Relaxed point defects in BaGeO3 (C2/c)

Each is one defect in a periodic cell, named by the atoms that it adds and removes. Nearby atoms may have rearranged, and its site needn't be the most stable one. Unless it was free, the lattice is the bulk crystal's, which may come from another functional.

One interstitial H atom (Ba18Ge18HO54, charge +1), loosely relaxed in r2SCAN:
91
Lattice="-4.3177 0 10.8524 13.2203 0 0.0003 6.6101 11.4776 0.0001" pbc="T T T"
Ba 16.498 9.571 0.006
Ba 3.29 1.921 0.075
Ba 7.777 2.017 0.059
Ba 12.043 9.461 0.115
O 9.816 3.175 1.133
O 14.433 3.151 1.089
O 7.827 6.93 1.079
O 18.717 10.962 1.141
O 5.512 3.329 1.179
O 16.417 6.959 1.172
O 12.141 7.097 1.151
O 14.418 10.755 1.156
O 9.763 10.779 1.257
O 12.122 2.8 2.644
Ge 7.196 7.297 2.648
O 4.056 1.505 2.749
O 6.995 1.488 2.719
Ge 5.534 2.563 2.729
Ge 10.458 3.538 2.695
Ge 13.804 3.503 2.665
O 10.66 5.334 2.738
O 13.617 5.306 2.718
Ge 12.148 6.376 2.725
O 5.531 6.573 2.701
Ge 3.869 7.315 2.732
O 6.995 9.106 2.662
O 17.289 9.126 2.728
Ge 5.537 10.189 2.691
Ge 13.785 11.153 2.717
O 12.105 10.439 2.776
Ge 10.44 11.176 2.802
O 1.214 3.063 4.221
O 7.873 6.953 4.214
O 9.832 3.115 4.26
O 5.538 3.298 4.302
O 3.245 6.943 4.306
O 12.158 7.141 4.279
O 14.449 10.788 4.278
O 5.598 10.94 4.256
O 9.8 10.854 4.386
Ba 12.068 1.87 5.217
Ba 7.748 1.908 5.444
Ba 3.339 2.061 5.414
Ba 5.606 5.684 5.424
Ba 9.922 5.794 5.437
Ba 14.368 5.754 5.428
Ba 7.747 9.46 5.358
Ba 12.201 9.504 5.442
Ba 16.514 9.606 5.419
O 10 0.516 6.549
O 5.615 0.737 6.537
O 12.284 4.471 6.489
O 5.66 8.349 6.522
O 3.354 4.383 6.567
O 7.677 4.517 6.613
O 9.906 8.172 6.583
O 14.253 8.362 6.614
O 0.597 0.999 7.179
H -0.155 1.437 7.669
O 8.443 10.062 8.033
Ge 4.98 0.354 8.098
O 3.282 1.078 8.056
Ge 10.046 1.244 8.12
O -1.642 2.265 8.076
O 8.593 2.331 8.142
Ge 11.702 4.107 8.081
O 10.037 4.834 8.127
Ge 3.369 5.119 8.137
O 4.839 6.187 8.128
Ge 5.036 7.995 8.102
O 3.369 8.724 8.132
Ge 9.913 8.95 8.127
O 11.37 10.03 8.127
Ge 8.358 4.136 8.161
O 1.9 6.185 8.155
Ge 1.702 7.993 8.172
Ge 1.708 0.319 8.414
O -0.864 4.465 9.643
O 5.715 8.383 9.65
O -3.154 0.519 9.69
O 5.622 0.743 9.657
O 3.387 4.337 9.682
O 7.728 4.506 9.732
O 9.895 8.223 9.694
O 1.066 8.369 9.74
O 1.177 0.621 10.019
Ba 7.756 1.846 10.821
Ba 1.149 5.679 10.846
Ba 5.619 5.749 10.815
Ba 10.058 5.806 10.822
Ba 3.439 9.623 10.836

One interstitial H atom (Ba18Ge18HO54, atomic moments summing to 0.5 μB), loosely relaxed in r2SCAN:
91
Lattice="-4.3177 0 10.8524 13.2203 0 0.0003 6.6101 11.4776 0.0001" pbc="T T T"
O 14.442 3.128 1.089
O 5.524 3.305 1.138
O 7.824 6.952 1.094
O 12.137 7.134 1.136
O 14.441 10.775 1.087
O 18.732 10.957 1.145
O 9.81 3.13 1.179
O 16.419 6.946 1.182
O 9.804 10.804 1.173
O 4.084 1.485 2.722
O 7.016 1.48 2.681
Ge 5.546 2.554 2.699
O 12.148 2.767 2.698
Ge 10.485 3.504 2.733
Ge 13.816 3.497 2.664
O 10.686 5.312 2.712
O 13.619 5.305 2.683
Ge 12.155 6.382 2.698
O 5.532 6.59 2.7
Ge 3.867 7.321 2.737
Ge 7.198 7.32 2.671
O 6.998 9.129 2.691
O 17.288 9.129 2.72
Ge 5.533 10.204 2.706
O 12.152 10.419 2.698
Ge 10.491 11.152 2.726
Ge 13.824 11.151 2.663
H 10.011 8.765 2.95
O 1.267 3.118 4.218
O 7.858 6.939 4.23
O 14.486 10.765 4.219
O 9.857 3.135 4.307
O 5.569 3.307 4.26
O 3.246 6.953 4.314
O 12.182 7.126 4.263
O 9.845 10.794 4.298
O 5.554 10.955 4.268
Ba -1.007 1.853 5.405
Ba 7.77 1.918 5.412
Ba 3.313 1.978 5.42
Ba 1.153 5.727 5.413
Ba 5.605 5.668 5.406
Ba 9.923 5.801 5.415
Ba 12.221 9.493 5.402
Ba 7.76 9.56 5.418
Ba 16.533 9.626 5.429
O 5.675 0.691 6.511
O 12.279 4.517 6.513
O 5.665 8.345 6.521
O 9.971 0.52 6.565
O 1.039 0.697 6.605
O 3.366 4.341 6.564
O 7.656 4.53 6.6
O 9.969 8.172 6.56
O 14.264 8.345 6.605
Ge 5.05 0.324 8.087
O 3.382 1.056 8.117
Ge 9.988 1.273 8.127
O -1.764 2.345 8.116
O 8.524 2.348 8.139
Ge 11.655 4.154 8.09
O 9.989 4.888 8.121
Ge 3.384 5.092 8.126
O 1.916 6.163 8.139
O 4.85 6.165 8.112
Ge 5.044 7.973 8.098
O 3.379 8.704 8.131
Ge 9.995 8.924 8.123
O 8.528 9.996 8.141
O 11.464 9.992 8.106
Ge 1.714 0.326 8.159
Ge 8.325 4.155 8.156
Ge 1.715 7.97 8.16
O 5.717 0.7 9.644
O -0.895 4.537 9.642
O -3.217 0.512 9.685
O 1.092 0.692 9.736
O 3.405 4.343 9.689
O 7.694 4.524 9.73
O 10.013 8.166 9.681
O 1.09 8.339 9.736
O 5.714 8.351 9.653
Ba -1.005 1.916 10.837
Ba 7.765 1.852 10.846
Ba 3.452 1.977 10.826
Ba 1.152 5.667 10.849
Ba 5.608 5.736 10.845
Ba 10.057 5.794 10.826
Ba 7.768 9.496 10.844
Ba 3.447 9.626 10.84
Ba 12.219 9.559 10.838

One interstitial H atom (Ba36Ge36HO108, charge -1), relaxed in r2SCAN:
181
Lattice="0 -15.3035 0 10.9278 -3.8259 -10.8523 8.9026 -7.6518 10.8526" pbc="T T T"
O 9.821 -11.993 -9.701
O 9.814 -4.349 -9.699
Ge 11.502 -15.626 -8.181
O 11.311 -13.816 -8.158
Ge 11.52 -7.98 -8.174
O 11.306 -6.174 -8.154
O 9.838 -16.366 -8.144
Ge 8.177 -15.63 -8.107
O 8.378 -13.822 -8.126
Ge 9.845 -12.749 -8.142
O 9.847 -8.708 -8.141
Ge 8.182 -7.981 -8.104
O 8.37 -6.173 -8.122
Ge 9.84 -5.104 -8.14
O 12.167 -15.995 -6.624
O 9.863 -11.996 -6.581
O 12.165 -8.375 -6.613
O 9.86 -4.348 -6.581
O 7.55 -15.995 -6.532
O 14.171 -12.17 -6.533
O 7.554 -8.352 -6.529
O 14.159 -19.689 -6.396
Ba 14.257 -17.208 -5.519
Ba 12.113 -21.034 -5.443
Ba 9.924 -17.283 -5.436
Ba 5.467 -17.217 -5.422
Ba 12.086 -13.405 -5.435
Ba 7.627 -13.332 -5.416
Ba 5.463 -9.573 -5.417
Ba 9.919 -9.627 -5.436
Ba 14.241 -9.497 -5.43
Ba 7.631 -5.681 -5.41
O 14.285 -22.456 -4.259
O 7.665 -18.613 -4.271
O 14.275 -14.794 -4.286
O 9.988 -14.611 -4.327
O 7.669 -10.965 -4.266
O 9.984 -6.961 -4.326
O 11.936 -18.434 -4.219
O 5.364 -14.605 -4.24
O 11.963 -10.787 -4.238
O 5.356 -6.96 -4.224
Ge 9.359 -14.978 -2.752
Ge 15.967 -11.171 -2.759
Ge 9.361 -7.332 -2.752
Ge 14.307 -21.683 -2.71
O 12.84 -20.614 -2.695
O 15.772 -20.613 -2.724
Ge 12.641 -18.804 -2.681
Ge 15.969 -18.803 -2.748
O 14.304 -18.073 -2.723
Ge 7.688 -17.855 -2.712
O 6.223 -16.784 -2.701
O 9.156 -16.785 -2.733
Ge 6.032 -14.974 -2.68
O 7.698 -14.242 -2.721
Ge 14.302 -14.047 -2.726
O 12.835 -12.97 -2.699
O 15.771 -12.977 -2.736
Ge 12.638 -11.164 -2.685
O 14.303 -10.433 -2.723
Ge 7.693 -10.213 -2.705
O 6.223 -9.146 -2.687
O 9.161 -9.141 -2.727
Ge 6.026 -7.339 -2.668
O 7.692 -6.605 -2.709
O 7.716 -18.616 -1.156
O 16.626 -18.43 -1.183
O 14.323 -14.792 -1.16
O 10.04 -14.605 -1.201
O 16.634 -10.785 -1.204
O 3.415 -10.748 -1.193
O 10.037 -6.959 -1.199
O 3.428 -3.138 -1.196
O 14.327 -22.44 -1.149
O 18.619 -22.262 -1.108
O 12.022 -18.439 -1.1
O 5.412 -14.598 -1.11
O 18.614 -14.62 -1.112
O 7.722 -10.966 -1.145
O 12.014 -10.787 -1.111
O 5.404 -6.967 -1.095
Ba 18.689 -24.936 0.002
Ba 12.082 -21.106 0.002
Ba 16.528 -21.042 -0.007
Ba 5.453 -17.255 0.039
Ba 18.684 -17.277 0.003
Ba 9.913 -17.219 -0.001
Ba 14.368 -17.163 -0.017
Ba 12.079 -13.46 0.004
Ba 16.531 -13.4 -0.009
Ba 7.742 -13.343 0.017
Ba 5.468 -9.684 0.043
Ba 9.92 -9.57 0
Ba 1.155 -9.508 -0.011
Ba 14.369 -9.508 -0.02
Ba 3.313 -5.732 0.008
Ba 7.759 -5.679 -0.008
Ba 1.182 -1.844 0.01
Ba 3.319 -13.446 0.108
O 14.434 -19.835 1.107
O 7.848 -16.002 1.099
O 3.174 -15.877 1.091
O 1.187 -12.16 1.091
O 14.437 -12.179 1.101
O 7.831 -8.353 1.106
O 12.129 -8.175 1.15
O 1.198 -4.54 1.1
O 5.543 -4.369 1.136
O 16.405 -23.657 1.193
O 9.813 -19.844 1.197
O 16.41 -16.011 1.196
O 12.129 -15.826 1.156
O 9.819 -12.179 1.192
O 5.505 -12.047 1.177
O 3.201 -8.354 1.197
O 12.147 -20.198 2.717
Ge 13.81 -19.463 2.681
O 10.684 -17.658 2.729
O 13.615 -17.655 2.699
Ge 12.148 -16.584 2.714
O 5.583 -16.435 2.711
Ge 7.195 -15.644 2.676
O 4.115 -14.018 2.733
O 7.047 -13.833 2.695
Ge 5.48 -12.885 2.713
O 12.149 -12.542 2.712
Ge 10.484 -11.806 2.75
Ge 13.813 -11.809 2.677
O 10.682 -9.997 2.728
O 13.616 -10.001 2.695
Ge 12.15 -8.928 2.711
O 5.538 -8.703 2.715
Ge 3.874 -7.969 2.748
Ge 7.205 -7.976 2.679
O 4.074 -6.162 2.727
O 7.009 -6.171 2.695
Ge 5.543 -5.087 2.713
Ge 10.482 -19.465 2.751
H 3.471 -17.69 2.774
Ge 3.751 -16.074 2.765
O 14.481 -19.835 4.236
O 7.895 -16.008 4.23
O 14.484 -12.183 4.232
O 5.55 -12.045 4.247
O 7.876 -8.36 4.232
O 9.858 -19.835 4.325
O 12.173 -15.828 4.273
O 9.87 -12.169 4.329
O 12.172 -8.171 4.268
O 5.586 -4.375 4.291
Ba 12.211 -21.109 5.431
Ba 5.589 -17.261 5.39
Ba 9.91 -17.16 5.434
Ba 12.213 -13.459 5.42
Ba 7.751 -13.401 5.397
Ba 5.591 -9.686 5.387
Ba 9.921 -9.503 5.438
Ba 7.76 -5.748 5.43
O 12.28 -18.452 6.537
O 12.28 -10.788 6.529
O 5.664 -6.977 6.519
O 9.975 -22.438 6.584
O 7.647 -18.429 6.615
O 9.979 -14.791 6.577
O 5.703 -14.611 6.55
O 7.661 -10.776 6.613
Ge 9.987 -21.683 8.146
O 11.456 -20.619 8.138
Ge 11.653 -18.813 8.115
O 9.985 -18.079 8.139
Ge 9.988 -14.035 8.135
O 11.457 -12.966 8.12
Ge 11.654 -11.158 8.104
O 9.99 -10.425 8.142
O 8.516 -20.613 8.151
Ge 8.318 -18.806 8.17
O 8.522 -12.965 8.151
Ge 8.323 -11.158 8.17
O 9.968 -22.448 9.697
O 10.007 -14.786 9.697
